Tetragonal Ti3Se from first principles

The starting structure is a guess, made by putting other elements into a known structure and scaling its cell.

Method
Our DFT code relaxed the cell in r2SCAN, with our DFT code's soft PAW datasets, plane waves to 500 eV, Gaussian smearing of 0.1 eV. That geometry also served for the hybrid HSE06 (our DFT code). A copy was also relaxed with PBEsol (our DFT code) and the machine-learned potential SevenNet-l3i5.

Computing times, on virtual CPUs of a shared AMD EPYC server
Method | k-points | One run
r2SCAN (our DFT code) | 7×7×7 | 2 min on 2 CPUs
r2SCAN (VASP) | 7×7×7 | not given
PBEsol (our DFT code) | 7×7×7 | 2.6 min on 1 CPU
TM (VASP) | 7×7×7 | not given
r2SCAN+SOC (our DFT code) | 7×7×7 | 2.2 min on 6 CPUs
HSE06 (our DFT code) | 7×7×7 | 2 min on 16 CPUs
SevenNet-l3i5 | n/a | under 1 s on 1 CPU
PBEsol+DMFT (w2dynamics) | 8×8×8 | not given
One run is the wall time to compute the 16-atom cell from scratch, at fixed geometry with those k-points, plus any analysis of its bands, orbitals and charges, which differs between methods. DMFT's k-points and times are for primitive cells, which can have fewer atoms, and one run covers its bands and all the iterations of its loop.

HSE06 tends to make a metal's bands too wide and its moments too large, so a GGA is often nearer to measurement. The density of states is a broadened average over interpolated bands, and can be 20% or more from the value at the Fermi level itself.

Structure
data_Ti3Se
_symmetry_space_group_name_H-M 'I-4'
_symmetry_Int_Tables_number 82
_cell_length_a 10.168
_cell_length_b 10.168
_cell_length_c 5.024
_cell_angle_alpha 90
_cell_angle_beta 90
_cell_angle_gamma 90
loop_
_atom_site_label
_atom_site_fract_x
_atom_site_fract_y
_atom_site_fract_z
Ti1 0.0205 0.1407 0.77
Ti2 0.3972 0.0827 0.0349
Ti3 0.683 0.2171 0.0062
Se1 0.0357 0.2107 0.2725

Properties
Formation energy (eV/atom): r2SCAN gives −0.718, PBEsol gives −0.722, SevenNet-l3i5 gives −0.715
Volume per atom (Å³): r2SCAN gives 16.23, PBEsol gives 15.77, SevenNet-l3i5 gives 16.41
Bulk modulus (GPa): PBEsol gives 140, SevenNet-l3i5 gives 109
Density of states within 0.4 eV of E_F (states/eV per atom): r2SCAN gives 0.78, HSE06 gives 0.54, PBEsol gives 0.87
Shear modulus (GPa): PBEsol gives 64, SevenNet-l3i5 gives 40
Debye temperature from elasticity (K): PBEsol gives 439, SevenNet-l3i5 gives 349
Highest phonon at Γ (cm⁻¹): PBEsol gives 309, SevenNet-l3i5 gives 261

It has no band gap in r2SCAN, and the states at the Fermi level are mainly Ti d. It has none in HSE06 either. Dynamical mean-field theory (PBEsol+DMFT in w2dynamics; U = 3.7 eV and J = 0.57 eV on Ti d; a static U of 3 eV on Se p) describes the paramagnet at 600 K. Such results depend on U and J, and some true Mott insulators stay metals. The paramagnet is a Fermi liquid. It has a mass enhancement of 1.2 and no large unscreened d moment.

Stability
At 0 K, PBEsol finds no imaginary vibration at the zone centre.